Relaxed structures from a DFT study of a vacancy of Si in free-standing monolayer WSi2N4

They can include metastable forms and reference structures, such as a clean host or a free molecule. Learned potentials proposed many of the starting structures, and made any amorphous part.

A slab (N144Si71W36, net moment 4 μB), relaxed in HSE06:
251
Lattice="17.3367 0 0 -8.6683 15.014 0 0 0 23" pbc="T T F"
N 1.448 0.832 7.948
N 15.889 0.832 7.948
N 0 3.34 7.949
N 7.223 5.838 7.95
N 10.114 5.838 7.95
N 8.668 8.342 7.95
N 4.333 0.834 7.958
N 7.223 0.834 7.956
N 10.113 0.834 7.956
N 13.003 0.833 7.958
N 2.887 3.335 7.96
N 5.777 3.336 7.955
N 8.668 3.336 7.952
N 11.559 3.336 7.955
N 14.45 3.335 7.96
N -1.444 5.838 7.959
N 1.444 5.838 7.959
N 4.332 5.838 7.955
N 13.004 5.838 7.955
N -2.889 8.341 7.956
N 0 8.341 7.958
N 2.889 8.341 7.956
N 5.778 8.341 7.952
N 11.558 8.341 7.952
N -4.334 10.844 7.956
N -1.445 10.843 7.958
N 1.445 10.843 7.958
N 4.334 10.844 7.956
N 7.224 10.845 7.955
N 10.113 10.845 7.955
N -5.779 13.346 7.958
N -2.89 13.346 7.958
N 0 13.346 7.958
N 2.889 13.346 7.958
N 5.778 13.346 7.958
N 8.668 13.349 7.96
Si 0 1.668 8.434
Si 5.777 1.667 8.45
Si 8.668 1.668 8.446
Si 11.56 1.667 8.45
Si 4.331 4.169 8.449
Si 7.222 4.17 8.443
Si 10.114 4.17 8.443
Si 13.005 4.169 8.45
Si -2.888 6.672 8.45
Si 2.888 6.672 8.45
Si 5.777 6.672 8.443
Si 8.668 6.673 8.441
Si 11.559 6.672 8.443
Si -4.334 9.175 8.446
Si -1.445 9.175 8.45
Si 1.444 9.175 8.45
Si 4.334 9.175 8.446
Si 7.223 9.177 8.443
Si 10.113 9.177 8.443
Si -5.779 11.68 8.45
Si -2.89 11.678 8.45
Si 0 11.677 8.45
Si 2.89 11.678 8.45
Si 5.779 11.68 8.45
Si 8.668 11.681 8.45
Si -1.445 14.18 8.45
Si 1.445 14.18 8.45
Si 2.887 1.666 8.455
Si 14.449 1.666 8.455
Si -1.442 4.17 8.456
Si 1.442 4.17 8.456
Si 0 6.672 8.453
Si -7.223 14.182 8.456
Si -4.335 14.18 8.453
Si 4.335 14.18 8.453
Si 7.223 14.182 8.455
N 0 1.668 10.158
N 2.889 1.663 10.189
N 5.777 1.668 10.183
N 8.668 1.668 10.18
N 11.559 1.668 10.183
N 14.447 1.663 10.189
N -1.441 4.173 10.189
N 1.44 4.173 10.189
N 4.329 4.168 10.183
N 7.223 4.17 10.177
N 10.114 4.17 10.177
N 13.007 4.168 10.183
N -2.888 6.671 10.184
N 0 6.674 10.187
N 2.888 6.671 10.183
N 5.778 6.672 10.177
N 8.668 6.673 10.175
N 11.558 6.672 10.177
N -4.334 9.175 10.18
N -1.445 9.175 10.185
N 1.444 9.175 10.185
N 4.334 9.175 10.18
N 7.224 9.176 10.177
N 10.113 9.176 10.177
N -5.78 11.679 10.183
N -2.89 11.678 10.185
N 0 11.677 10.185
N 2.889 11.678 10.185
N 5.779 11.679 10.183
N 8.668 11.683 10.183
N -7.219 14.182 10.189
N -4.333 14.179 10.187
N -1.445 14.18 10.185
N 1.445 14.18 10.185
N 4.333 14.179 10.187
N 7.219 14.182 10.189
W -0.001 0.013 11.432
W 2.889 0 11.431
W 5.778 0 11.425
W 8.668 0.001 11.422
W 11.559 0 11.425
W 14.447 0 11.431
W -1.434 2.495 11.432
W 1.433 2.495 11.432
W 4.331 2.501 11.426
W 7.223 2.503 11.418
W 10.114 2.503 11.418
W 13.005 2.501 11.426
W -2.887 5.003 11.427
W 0 5.005 11.431
W 2.887 5.003 11.426
W 5.778 5.004 11.417
W 8.668 5.005 11.414
W 11.558 5.004 11.417
W -4.334 7.506 11.418
W -1.445 7.506 11.425
W 1.444 7.506 11.425
W 4.334 7.506 11.418
W 7.224 7.507 11.414
W 10.112 7.507 11.414
W -5.78 10.01 11.418
W -2.891 10.008 11.422
W 0 10.008 11.424
W 2.891 10.009 11.422
W 5.78 10.01 11.418
W 8.668 10.01 11.417
W -7.224 12.515 11.427
W -4.335 12.512 11.425
W -1.446 12.512 11.424
W 1.445 12.512 11.424
W 4.335 12.512 11.425
W 7.224 12.515 11.426
N -0.001 1.667 12.578
N 2.886 1.663 12.668
N 5.784 1.671 12.659
N 8.668 1.671 12.656
N 11.552 1.671 12.658
N 14.45 1.664 12.668
N -1.438 4.17 12.669
N 1.438 4.17 12.669
N 4.337 4.172 12.658
N 7.225 4.173 12.653
N 10.111 4.173 12.653
N 13 4.172 12.658
N -2.894 6.676 12.659
N 0 6.675 12.665
N 2.894 6.676 12.659
N 5.781 6.673 12.653
N 8.668 6.673 12.651
N 11.555 6.673 12.653
N -4.337 9.174 12.656
N -1.446 9.176 12.661
N 1.446 9.176 12.661
N 4.337 9.174 12.656
N 7.225 9.173 12.653
N 10.112 9.173 12.653
N -5.779 11.672 12.659
N -2.89 11.676 12.661
N 0 11.677 12.661
N 2.889 11.676 12.661
N 5.779 11.672 12.658
N 8.668 11.675 12.658
N -7.221 14.186 12.669
N -4.332 14.179 12.665
N -1.444 14.181 12.661
N 1.444 14.181 12.661
N 4.332 14.179 12.665
N 7.221 14.185 12.668
Si 2.867 1.662 14.425
Si 5.781 1.67 14.399
Si 8.669 1.669 14.394
Si 11.557 1.669 14.399
Si 14.475 1.659 14.428
Si -1.432 4.155 14.424
Si 1.432 4.156 14.424
Si 4.33 4.168 14.398
Si 7.223 4.171 14.392
Si 10.113 4.171 14.392
Si 13.007 4.167 14.399
Si -2.892 6.674 14.4
Si 0 6.66 14.41
Si 2.892 6.674 14.399
Si 5.779 6.672 14.392
Si 8.668 6.673 14.389
Si 11.557 6.672 14.392
Si -4.335 9.175 14.395
Si -1.444 9.173 14.401
Si 1.444 9.173 14.401
Si 4.335 9.176 14.394
Si 7.224 9.176 14.392
Si 10.112 9.176 14.392
Si -5.78 11.675 14.4
Si -2.892 11.68 14.401
Si 0 11.678 14.4
Si 2.892 11.68 14.401
Si 5.78 11.677 14.399
Si 8.668 11.684 14.399
Si -7.231 14.202 14.426
Si -4.347 14.187 14.41
Si -1.447 14.181 14.401
Si 1.448 14.181 14.401
Si 4.348 14.188 14.411
Si 7.231 14.209 14.428
N 4.356 0.84 14.886
N 7.229 0.835 14.883
N 10.107 0.836 14.883
N 12.98 0.84 14.885
N 2.902 3.343 14.882
N 5.785 3.341 14.88
N 8.668 3.339 14.879
N 11.551 3.341 14.88
N 14.435 3.343 14.882
N 4.341 5.842 14.88
N 7.226 5.84 14.878
N 10.111 5.84 14.878
N 12.995 5.842 14.88
N -1.461 5.855 14.886
N 1.461 5.856 14.886
N -2.894 8.346 14.884
N 0 8.341 14.886
N 2.894 8.346 14.884
N 5.781 8.34 14.879
N 8.668 8.338 14.878
N 11.556 8.34 14.879
N -4.333 10.838 14.884
N -1.445 10.844 14.886
N 1.445 10.844 14.886
N 4.333 10.838 14.883
N 7.224 10.836 14.88
N 10.112 10.836 14.88
N -5.773 13.324 14.886
N -2.889 13.346 14.886
N 0 13.346 14.886
N 2.89 13.346 14.886
N 5.773 13.324 14.885
N 8.668 13.332 14.882
N 1.59 0.751 15.048
N 15.754 0.754 15.043
N 0 3.509 15.052

A slab (N144Si71W36, charge -1, net moment 1 μB), relaxed in r2SCAN+rVV10:
251
Lattice="17.354 0 0 -8.677 15.029 0 0 0 23" pbc="T T F"
N 1.449 0.833 7.939
N 4.336 0.836 7.95
N 7.229 0.836 7.941
N 10.125 0.836 7.941
N 15.904 0.833 7.939
N -0.001 3.344 7.939
N 5.782 3.339 7.94
N 8.678 3.339 7.935
N 11.574 3.339 7.944
N 1.445 5.843 7.948
N 4.336 5.842 7.94
N 7.231 5.844 7.93
N 10.125 5.844 7.931
N 13.019 5.842 7.944
N -2.892 8.348 7.942
N -0.001 8.348 7.943
N 2.891 8.348 7.939
N 5.784 8.35 7.932
N 11.57 8.349 7.935
N 8.678 8.35 7.93
N -4.34 10.856 7.941
N -1.447 10.854 7.941
N 1.445 10.855 7.939
N 4.339 10.856 7.938
N 7.231 10.858 7.94
N 10.122 10.857 7.941
N -2.894 13.36 7.942
N -0.001 13.36 7.941
N 2.893 13.361 7.943
N 5.785 13.361 7.948
N 13.018 0.836 7.952
N 2.888 3.338 7.951
N 14.466 3.338 7.954
N -1.445 5.842 7.952
N -5.787 13.361 7.95
N 8.677 13.364 7.951
Si -0.001 1.671 8.429
Si 5.783 1.67 8.444
Si 8.677 1.67 8.438
Si 11.572 1.67 8.447
Si 4.335 4.173 8.444
Si 7.23 4.174 8.434
Si 10.125 4.174 8.436
Si -2.891 6.678 8.447
Si 2.89 6.679 8.443
Si 5.784 6.679 8.432
Si 8.678 6.679 8.43
Si 11.571 6.678 8.436
Si -4.338 9.184 8.438
Si -1.446 9.184 8.443
Si 1.445 9.184 8.441
Si 4.338 9.185 8.435
Si 7.231 9.185 8.432
Si 10.123 9.185 8.434
Si -5.786 11.691 8.444
Si -2.893 11.69 8.442
Si 0 11.69 8.441
Si 2.892 11.69 8.441
Si 5.784 11.691 8.443
Si 8.677 11.694 8.444
Si -4.34 14.195 8.448
Si -1.447 14.195 8.442
Si 1.447 14.195 8.443
Si 2.888 1.669 8.455
Si 14.465 1.669 8.459
Si -1.444 4.173 8.459
Si 1.442 4.174 8.455
Si 13.02 4.172 8.451
Si 0 6.679 8.451
Si -7.232 14.198 8.455
Si 4.339 14.195 8.451
Si 7.23 14.198 8.454
N -0.001 1.671 10.149
N 2.891 1.666 10.188
N 5.782 1.669 10.175
N 8.676 1.668 10.167
N 11.57 1.667 10.177
N 14.463 1.667 10.191
N -1.443 4.175 10.191
N 1.441 4.179 10.187
N 4.334 4.17 10.175
N 7.231 4.173 10.164
N 10.126 4.174 10.165
N 13.024 4.17 10.181
N -2.889 6.681 10.178
N 0 6.684 10.181
N 2.889 6.681 10.173
N 5.785 6.679 10.161
N 8.679 6.679 10.16
N 11.572 6.678 10.165
N -4.337 9.186 10.168
N -1.446 9.187 10.173
N 1.444 9.187 10.171
N 4.337 9.185 10.164
N 7.232 9.185 10.161
N 10.125 9.186 10.164
N -5.785 11.692 10.175
N -2.891 11.691 10.172
N -0.001 11.69 10.171
N 2.889 11.69 10.171
N 5.782 11.691 10.173
N 8.679 11.696 10.175
N -7.228 14.197 10.188
N -4.336 14.193 10.179
N -1.447 14.193 10.172
N 1.444 14.193 10.172
N 4.335 14.192 10.181
N 7.225 14.196 10.186
W -0.006 0.017 11.441
W 5.786 -0.001 11.425
W 8.675 -0.002 11.421
W 1.429 2.501 11.441
W 4.337 2.5 11.428
W 7.233 2.505 11.416
W 10.121 2.505 11.416
W 13.016 2.496 11.433
W -2.884 5.013 11.433
W -0.001 5.016 11.44
W 2.887 5.013 11.427
W 5.783 5.009 11.413
W 8.678 5.009 11.411
W 11.575 5.007 11.417
W -4.34 7.516 11.417
W -1.445 7.518 11.427
W 1.446 7.52 11.425
W 4.34 7.516 11.411
W 7.233 7.514 11.409
W 10.124 7.514 11.411
W -5.783 10.018 11.416
W -2.892 10.022 11.421
W -0.001 10.021 11.423
W 2.892 10.02 11.419
W 5.784 10.017 11.411
W 8.677 10.022 11.413
W -7.227 12.528 11.428
W -4.337 12.523 11.425
W -1.445 12.524 11.423
W 1.444 12.524 11.423
W 4.334 12.522 11.425
W 7.226 12.527 11.427
W -5.78 15.027 11.436
W 2.89 15.026 11.427
W 5.779 15.027 11.44
W -1.431 2.496 11.451
N 0.006 1.666 12.566
N 2.89 1.664 12.678
N 5.792 1.673 12.665
N 8.676 1.672 12.664
N 11.557 1.672 12.664
N 14.457 1.663 12.681
N -1.442 4.182 12.682
N 1.446 4.184 12.677
N 4.343 4.177 12.664
N 7.233 4.177 12.66
N 10.122 4.177 12.661
N 13.015 4.175 12.667
N -2.9 6.689 12.665
N 0.002 6.689 12.676
N 2.902 6.689 12.66
N 5.789 6.681 12.657
N 8.678 6.679 12.658
N 11.567 6.68 12.661
N -4.341 9.185 12.664
N -1.448 9.189 12.672
N 1.447 9.189 12.67
N 4.342 9.182 12.66
N 7.232 9.18 12.657
N 10.123 9.182 12.66
N -5.784 11.682 12.666
N -2.892 11.689 12.672
N -0.001 11.69 12.672
N 2.889 11.686 12.67
N 5.782 11.676 12.66
N 8.677 11.685 12.664
N -7.227 14.2 12.678
N -4.332 14.191 12.674
N -1.445 14.194 12.672
N 1.441 14.193 12.672
N 4.331 14.188 12.676
N 7.223 14.189 12.677
Si 2.856 1.675 14.444
Si 5.784 1.675 14.407
Si 8.677 1.671 14.401
Si 11.573 1.669 14.409
Si 4.326 4.174 14.407
Si 7.231 4.176 14.397
Si 10.13 4.174 14.399
Si 13.041 4.16 14.413
Si -2.889 6.676 14.409
Si 0 6.656 14.43
Si 2.895 6.684 14.403
Si 5.786 6.679 14.394
Si 8.68 6.678 14.394
Si 11.574 6.674 14.399
Si -4.339 9.184 14.402
Si -1.446 9.18 14.411
Si 1.444 9.181 14.41
Si 4.339 9.184 14.397
Si 7.232 9.184 14.394
Si 10.122 9.184 14.397
Si -5.789 11.688 14.407
Si -2.897 11.693 14.41
Si -0.001 11.69 14.41
Si 2.894 11.693 14.41
Si 5.782 11.685 14.402
Si 8.672 11.701 14.407
Si -7.253 14.224 14.444
Si -4.357 14.205 14.42
Si -1.451 14.196 14.41
Si 1.45 14.196 14.411
Si 4.359 14.206 14.43
Si 14.534 1.636 14.478
Si -1.381 4.129 14.477
Si 1.391 4.15 14.472
Si 7.225 14.256 14.472
N 4.36 0.845 14.892
N 7.235 0.839 14.894
N 10.114 0.838 14.894
N 12.982 0.842 14.894
N 5.791 3.348 14.888
N 8.678 3.344 14.888
N 11.567 3.345 14.888
N 14.461 3.341 14.899
N 2.906 3.354 14.895
N 7.235 5.847 14.887
N 10.122 5.846 14.889
N 13.01 5.845 14.889
N -1.468 5.87 14.894
N 1.476 5.88 14.892
N 4.349 5.852 14.885
N 5.788 8.348 14.885
N 8.677 8.345 14.887
N 11.567 8.347 14.889
N -2.9 8.356 14.894
N 0 8.353 14.899
N 2.9 8.359 14.89
N -4.34 10.85 14.894
N 4.334 10.843 14.89
N 7.23 10.842 14.885
N 10.119 10.845 14.888
N -1.449 10.856 14.9
N 1.445 10.855 14.899
N -5.783 13.336 14.892
N 5.769 13.315 14.892
N 8.672 13.341 14.895
N -2.896 13.362 14.899
N -0.003 13.361 14.899
N 2.89 13.358 14.898
N 15.78 0.744 15.044
N 0.016 3.498 15.049
N 1.608 0.743 15.07

A slab (N144Si71W36, charge -1, net moment 3 μB), relaxed in r2SCAN+rVV10:
251
Lattice="17.354 0 0 -8.677 15.029 0 0 0 23" pbc="T T F"
N 1.449 0.833 7.937
N 4.337 0.834 7.943
N 7.23 0.834 7.937
N 10.124 0.834 7.937
N 13.017 0.834 7.943
N 15.905 0.833 7.937
N 0 3.342 7.938
N 2.889 3.338 7.946
N 5.782 3.339 7.936
N 8.677 3.339 7.931
N 11.572 3.339 7.937
N 14.465 3.338 7.946
N -1.445 5.843 7.945
N 1.445 5.843 7.945
N 4.337 5.843 7.937
N 7.23 5.845 7.93
N 10.124 5.845 7.93
N 13.017 5.843 7.938
N -2.892 8.348 7.94
N 0 8.348 7.943
N 2.891 8.348 7.94
N 5.784 8.351 7.934
N 8.677 8.352 7.932
N 11.57 8.351 7.934
N -4.339 10.856 7.94
N -1.446 10.854 7.942
N 1.446 10.854 7.942
N 4.339 10.856 7.94
N 7.231 10.858 7.94
N 10.122 10.858 7.94
N -5.785 13.361 7.946
N -2.893 13.359 7.943
N 0 13.358 7.941
N 2.893 13.359 7.943
N 5.785 13.361 7.946
N 8.677 13.363 7.949
Si 0 1.668 8.434
Si 5.782 1.668 8.44
Si 8.677 1.669 8.433
Si 11.572 1.668 8.44
Si 4.335 4.172 8.44
Si 7.229 4.174 8.43
Si 10.125 4.174 8.43
Si 13.019 4.172 8.441
Si -2.89 6.677 8.441
Si 0 6.677 8.446
Si 2.89 6.677 8.441
Si 5.783 6.68 8.432
Si 8.677 6.681 8.428
Si 11.571 6.68 8.432
Si -4.338 9.185 8.437
Si -1.446 9.183 8.441
Si 1.446 9.183 8.441
Si 4.338 9.185 8.437
Si 7.231 9.188 8.434
Si 10.123 9.188 8.434
Si -5.786 11.693 8.444
Si -2.893 11.69 8.442
Si 0 11.689 8.441
Si 2.893 11.69 8.442
Si 5.785 11.693 8.444
Si 8.677 11.695 8.446
Si -4.341 14.195 8.448
Si -1.447 14.194 8.44
Si 1.447 14.194 8.441
Si 4.341 14.195 8.449
Si 2.89 1.667 8.451
Si 14.464 1.667 8.451
Si -1.443 4.172 8.452
Si 1.443 4.172 8.452
Si -7.231 14.197 8.455
Si 7.231 14.197 8.455
N 0 1.669 10.153
N 2.894 1.664 10.179
N 5.784 1.668 10.169
N 8.677 1.669 10.164
N 11.57 1.668 10.17
N 14.46 1.664 10.18
N -1.442 4.175 10.182
N 1.441 4.175 10.182
N 4.334 4.173 10.17
N 7.23 4.176 10.161
N 10.124 4.176 10.161
N 13.02 4.173 10.171
N -2.89 6.677 10.172
N 0 6.68 10.177
N 2.89 6.677 10.171
N 5.783 6.68 10.163
N 8.677 6.682 10.159
N 11.571 6.68 10.163
N -4.337 9.185 10.167
N -1.445 9.183 10.173
N 1.445 9.183 10.173
N 4.337 9.185 10.167
N 7.231 9.187 10.164
N 10.122 9.187 10.164
N -5.784 11.692 10.173
N -2.892 11.689 10.173
N 0 11.688 10.173
N 2.892 11.689 10.174
N 5.783 11.692 10.173
N 8.677 11.698 10.176
N -7.228 14.197 10.184
N -4.338 14.194 10.178
N -1.446 14.192 10.172
N 1.446 14.192 10.172
N 4.338 14.194 10.178
N 7.228 14.197 10.184
W 0 0.012 11.444
W 2.891 0.001 11.437
W 5.784 0 11.423
W 8.677 0.001 11.417
W 11.57 0 11.423
W 14.463 0.002 11.438
W -1.439 2.493 11.438
W 1.439 2.493 11.437
W 4.336 2.504 11.424
W 7.231 2.506 11.41
W 10.123 2.507 11.41
W 13.018 2.504 11.424
W -2.891 5.006 11.426
W 0 5.007 11.434
W 2.89 5.006 11.426
W 5.784 5.011 11.411
W 8.677 5.012 11.407
W 11.57 5.01 11.411
W -4.338 7.513 11.414
W -1.445 7.512 11.424
W 1.445 7.512 11.424
W 4.338 7.513 11.414
W 7.231 7.516 11.409
W 10.123 7.516 11.409
W -5.785 10.021 11.415
W -2.893 10.018 11.42
W 0 10.017 11.422
W 2.893 10.018 11.42
W 5.785 10.021 11.415
W 8.677 10.022 11.415
W -7.229 12.53 11.429
W -4.339 12.525 11.425
W -1.447 12.524 11.422
W 1.446 12.524 11.422
W 4.339 12.525 11.425
W 7.23 12.53 11.43
N 0.001 1.679 12.581
N 2.9 1.669 12.679
N 5.795 1.675 12.659
N 8.677 1.675 12.656
N 11.558 1.675 12.66
N 14.454 1.669 12.68
N -1.44 4.174 12.68
N 1.44 4.175 12.68
N 4.344 4.177 12.663
N 7.234 4.179 12.653
N 10.12 4.179 12.654
N 13.01 4.178 12.663
N -2.899 6.682 12.665
N 0 6.682 12.674
N 2.898 6.682 12.665
N 5.788 6.681 12.656
N 8.677 6.681 12.654
N 11.566 6.681 12.656
N -4.34 9.182 12.661
N -1.447 9.183 12.668
N 1.446 9.183 12.668
N 4.34 9.182 12.661
N 7.232 9.182 12.657
N 10.122 9.182 12.657
N -5.783 11.68 12.664
N -2.892 11.687 12.668
N 0 11.688 12.668
N 2.891 11.687 12.668
N 5.782 11.68 12.664
N 8.677 11.688 12.666
N -7.225 14.193 12.683
N -4.334 14.194 12.675
N -1.444 14.194 12.666
N 1.444 14.194 12.666
N 4.334 14.194 12.675
N 7.225 14.193 12.683
Si 5.789 1.67 14.402
Si 8.677 1.67 14.395
Si 11.565 1.669 14.402
Si -1.431 4.142 14.443
Si 1.431 4.142 14.443
Si 4.331 4.165 14.405
Si 7.23 4.176 14.392
Si 10.123 4.176 14.392
Si 13.023 4.165 14.406
Si -2.895 6.676 14.406
Si 0 6.657 14.42
Si 2.895 6.676 14.406
Si 5.785 6.679 14.394
Si 8.677 6.683 14.391
Si 11.569 6.679 14.395
Si -4.339 9.185 14.399
Si -1.446 9.179 14.408
Si 1.445 9.179 14.408
Si 4.339 9.184 14.399
Si 7.233 9.192 14.396
Si 10.121 9.192 14.396
Si -5.786 11.695 14.408
Si -2.897 11.693 14.409
Si 0 11.688 14.407
Si 2.896 11.692 14.409
Si 5.786 11.695 14.408
Si 8.677 11.72 14.411
Si -4.36 14.207 14.428
Si -1.451 14.195 14.407
Si 1.45 14.195 14.407
Si 4.359 14.207 14.429
Si 2.843 1.636 14.468
Si 14.511 1.635 14.47
Si -7.237 14.274 14.472
Si 7.236 14.274 14.473
N 4.384 0.843 14.893
N 7.243 0.837 14.888
N 10.111 0.837 14.888
N 12.968 0.843 14.894
N 2.911 3.346 14.894
N 5.796 3.346 14.884
N 8.677 3.344 14.881
N 11.557 3.346 14.884
N 14.443 3.346 14.895
N 4.349 5.847 14.887
N 7.234 5.848 14.882
N 10.119 5.848 14.882
N 13.005 5.847 14.887
N -1.466 5.86 14.894
N 1.466 5.86 14.894
N 0 8.346 14.896
N 5.788 8.349 14.885
N 8.677 8.349 14.884
N 11.566 8.349 14.885
N -2.898 8.352 14.892
N 2.897 8.352 14.892
N -4.336 10.845 14.891
N 4.335 10.845 14.891
N 7.233 10.85 14.887
N 10.12 10.85 14.887
N -1.446 10.852 14.895
N 1.446 10.852 14.895
N -5.773 13.328 14.896
N 5.772 13.327 14.896
N -2.89 13.358 14.895
N 0 13.358 14.894
N 2.889 13.357 14.895
N 8.677 13.358 14.897
N 1.59 0.77 15.046
N 15.762 0.769 15.048
N 0 3.527 15.07

A slab (N144Si71W36, charge -1, net moment 1 μB), relaxed in HSE06:
251
Lattice="17.3367 0 0 -8.6683 15.014 0 0 0 23" pbc="T T F"
N 1.447 0.833 7.926
N 4.33 0.836 7.938
N 7.221 0.835 7.928
N 10.114 0.835 7.928
N 13.004 0.835 7.939
N 15.886 0.833 7.925
N -0.002 3.342 7.925
N 2.884 3.335 7.939
N 5.775 3.336 7.928
N 8.669 3.336 7.922
N 11.562 3.336 7.931
N 14.451 3.334 7.942
N -1.445 5.837 7.939
N 1.442 5.838 7.935
N 4.331 5.836 7.927
N 7.223 5.838 7.917
N 10.115 5.838 7.918
N 13.005 5.836 7.931
N -2.89 8.34 7.928
N -0.002 8.34 7.929
N 2.887 8.341 7.924
N 5.778 8.342 7.918
N 8.669 8.342 7.917
N 11.558 8.341 7.922
N -4.337 10.845 7.928
N -1.447 10.844 7.927
N 1.443 10.844 7.925
N 4.334 10.846 7.924
N 7.224 10.847 7.926
N 10.112 10.847 7.928
N -5.782 13.349 7.938
N -2.893 13.348 7.929
N -0.002 13.347 7.927
N 2.889 13.348 7.929
N 5.779 13.348 7.935
N 8.667 13.352 7.939
Si -0.003 1.67 8.413
Si 2.885 1.668 8.443
Si 5.776 1.669 8.432
Si 8.668 1.669 8.426
Si 11.559 1.668 8.435
Si 14.449 1.667 8.446
Si -1.443 4.17 8.446
Si 1.44 4.171 8.441
Si 4.33 4.169 8.432
Si 7.223 4.171 8.421
Si 10.115 4.17 8.424
Si 13.007 4.168 8.439
Si -2.889 6.672 8.435
Si -0.001 6.673 8.438
Si 2.887 6.673 8.43
Si 5.778 6.672 8.419
Si 8.669 6.673 8.417
Si 11.559 6.672 8.424
Si -4.335 9.175 8.426
Si -1.446 9.175 8.43
Si 1.443 9.176 8.428
Si 4.333 9.176 8.421
Si 7.224 9.176 8.419
Si 10.113 9.176 8.421
Si -5.781 11.679 8.432
Si -2.891 11.679 8.429
Si -0.001 11.678 8.428
Si 2.888 11.679 8.428
Si 5.778 11.68 8.429
Si 8.667 11.682 8.432
Si -7.226 14.184 8.443
Si -4.336 14.181 8.435
Si -1.446 14.181 8.429
Si 1.444 14.181 8.43
Si 4.333 14.181 8.438
Si 7.221 14.184 8.441
N -0.003 1.67 10.132
N 5.779 6.671 10.147
N 8.67 6.672 10.146
N 4.332 9.177 10.149
N 7.225 9.176 10.147
N 2.888 1.664 10.177
N 5.776 1.667 10.163
N 8.667 1.667 10.154
N 11.557 1.665 10.164
N 14.445 1.663 10.179
N -1.441 4.176 10.179
N 1.438 4.175 10.173
N 4.327 4.165 10.162
N 7.223 4.169 10.15
N 10.115 4.17 10.152
N 13.012 4.165 10.168
N -2.887 6.676 10.164
N -0.001 6.679 10.167
N 2.886 6.676 10.159
N 11.56 6.671 10.152
N -4.334 9.178 10.154
N -1.445 9.179 10.159
N 1.442 9.179 10.157
N 10.114 9.177 10.15
N -5.779 11.681 10.162
N -2.889 11.679 10.158
N -0.002 11.679 10.157
N 2.885 11.678 10.157
N 5.775 11.679 10.159
N 8.67 11.686 10.162
N -7.22 14.183 10.177
N -4.332 14.179 10.166
N -1.446 14.179 10.158
N 1.441 14.178 10.159
N 4.328 14.178 10.167
N 7.216 14.183 10.173
W -0.007 0.019 11.419
W 5.781 -0.001 11.403
W 8.667 -0.001 11.399
W -1.431 2.494 11.427
W 1.425 2.499 11.419
W 4.333 2.497 11.408
W 7.225 2.503 11.395
W 10.11 2.503 11.395
W 13.002 2.492 11.412
W -2.881 5.01 11.412
W -0.001 5.015 11.418
W 2.882 5.01 11.404
W 5.776 5.003 11.392
W 8.669 5.004 11.39
W 11.563 5.002 11.396
W -4.336 7.51 11.395
W -1.444 7.513 11.405
W 1.444 7.513 11.402
W 4.336 7.509 11.389
W 7.225 7.506 11.387
W 10.114 7.506 11.39
W -5.779 10.008 11.395
W -2.889 10.011 11.399
W -0.001 10.012 11.401
W 2.888 10.01 11.396
W 5.778 10.006 11.389
W 8.668 10.012 11.392
W -7.219 12.515 11.407
W -4.332 12.51 11.403
W -1.445 12.512 11.401
W 1.442 12.511 11.401
W 4.329 12.509 11.402
W 7.215 12.515 11.404
W -5.772 15.01 11.414
W 2.884 15.011 11.405
W 5.769 15.01 11.418
N -0.004 1.67 12.525
N 2.885 1.659 12.649
N 5.786 1.67 12.637
N 8.666 1.671 12.635
N 11.545 1.669 12.635
N 14.44 1.66 12.65
N -1.441 4.181 12.65
N 1.446 4.183 12.645
N 4.336 4.174 12.634
N 7.225 4.173 12.631
N 10.111 4.172 12.632
N 13.004 4.17 12.638
N -2.897 6.684 12.635
N 0.001 6.685 12.646
N 2.899 6.684 12.629
N 5.783 6.674 12.627
N 8.669 6.673 12.628
N 11.555 6.674 12.632
N -4.338 9.176 12.635
N -1.446 9.181 12.642
N 1.445 9.18 12.64
N 4.337 9.173 12.629
N 7.225 9.171 12.627
N 10.112 9.173 12.631
N -5.777 11.671 12.637
N -2.889 11.677 12.642
N -0.002 11.679 12.642
N 2.885 11.674 12.64
N 5.775 11.664 12.629
N 8.667 11.674 12.634
N -7.218 14.188 12.649
N -4.328 14.176 12.644
N -1.444 14.18 12.642
N 1.439 14.178 12.642
N 4.324 14.173 12.646
N 7.214 14.173 12.645
Si 2.88 1.689 14.403
Si 5.783 1.674 14.376
Si 8.67 1.67 14.371
Si 11.563 1.667 14.378
Si 1.383 4.151 14.441
Si 4.325 4.175 14.375
Si 7.225 4.173 14.366
Si 10.121 4.169 14.369
Si 13.031 4.154 14.384
Si 0 6.65 14.399
Si -2.886 6.668 14.378
Si 2.892 6.68 14.37
Si 5.781 6.673 14.363
Si 8.671 6.671 14.363
Si 11.563 6.666 14.369
Si -4.334 9.173 14.371
Si -1.444 9.17 14.38
Si 1.443 9.172 14.378
Si 4.334 9.175 14.365
Si 7.225 9.173 14.363
Si 10.112 9.173 14.366
Si -5.782 11.671 14.376
Si -2.892 11.679 14.378
Si 0 11.678 14.379
Si 2.891 11.681 14.378
Si 5.774 11.672 14.37
Si 8.66 11.684 14.375
Si -7.247 14.178 14.403
Si -4.346 14.187 14.385
Si -1.447 14.181 14.379
Si 1.449 14.182 14.38
Si 4.354 14.192 14.399
Si 7.21 14.243 14.441
Si 14.525 1.631 14.453
Si -1.373 4.122 14.453
N 4.355 0.842 14.864
N 7.228 0.837 14.866
N 10.104 0.837 14.864
N 12.97 0.84 14.864
N 5.785 3.345 14.859
N 8.67 3.34 14.859
N 11.556 3.341 14.859
N 14.449 3.335 14.869
N 2.904 3.353 14.865
N 4.345 5.848 14.856
N 7.228 5.841 14.857
N 10.112 5.839 14.859
N 12.998 5.838 14.859
N -1.466 5.864 14.864
N 1.476 5.877 14.861
N -2.896 8.347 14.864
N 0 8.344 14.869
N 5.782 8.339 14.855
N 8.669 8.336 14.857
N 11.555 8.338 14.859
N 2.897 8.351 14.86
N -4.335 10.838 14.866
N -1.447 10.845 14.87
N 1.443 10.844 14.869
N 4.329 10.832 14.86
N 7.221 10.83 14.856
N 10.109 10.834 14.859
N -5.775 13.323 14.864
N -2.892 13.347 14.869
N -0.002 13.347 14.87
N 2.886 13.344 14.869
N 5.761 13.3 14.861
N 8.661 13.325 14.865
N 15.771 0.742 15.011
N 0.019 3.486 15.011
N 1.65 0.716 15.083
